Relaxed crystal structures

Bi2Pt2O7 (Fd-3m), relaxed in PBEsol:
{"group": "Fd-3m", "origin": 2, "cell": {"a": 10.394}, "sites": [["Bi", "16d", 0.5, 0.5, 0.5], ["Pt", "16c", 0, 0, 0], ["O", "48f", 0.3318, 0.125, 0.125], ["O", "8b", 0.375, 0.375, 0.375]]}

Ba2Bi2O2Se3 (C2/m), relaxed in r2SCAN:
{"group": "C2/m", "cell": {"a": 14.039, "b": 4.202, "c": 9.92, "beta": 123.97}, "sites": [["Ba", "4i", 0.099, 0, 0.3945], ["Bi", "4i", 0.3129, 0, 0.8632], ["O", "4i", 0.3136, 0, 0.6541], ["Se", "2a", 0, 0, 0], ["Se", "4i", 0.3602, 0, 0.2731]]}

Ba2Bi2O2S3 (C2/m), relaxed in r2SCAN:
{"group": "C2/m", "cell": {"a": 13.702, "b": 4.079, "c": 9.839, "beta": 125.14}, "sites": [["Ba", "4i", 0.0909, 0, 0.3884], ["Bi", "4i", 0.3132, 0, 0.866], ["O", "4i", 0.3142, 0, 0.6569], ["S", "2a", 0, 0, 0], ["S", "4i", 0.3576, 0, 0.2742]]}

Bi2O2Se (P-3), relaxed in r2SCAN:
{"group": "P-3", "cell": {"a": 7.213, "c": 6.987}, "sites": [["Bi", "6g", 0.0252, 0.3634, 0.2851], ["O", "6g", 0.0776, 0.681, 0.3973], ["Se", "1a", 0, 0, 0], ["Se", "2d", "1/3", "2/3", 0.0099]]}
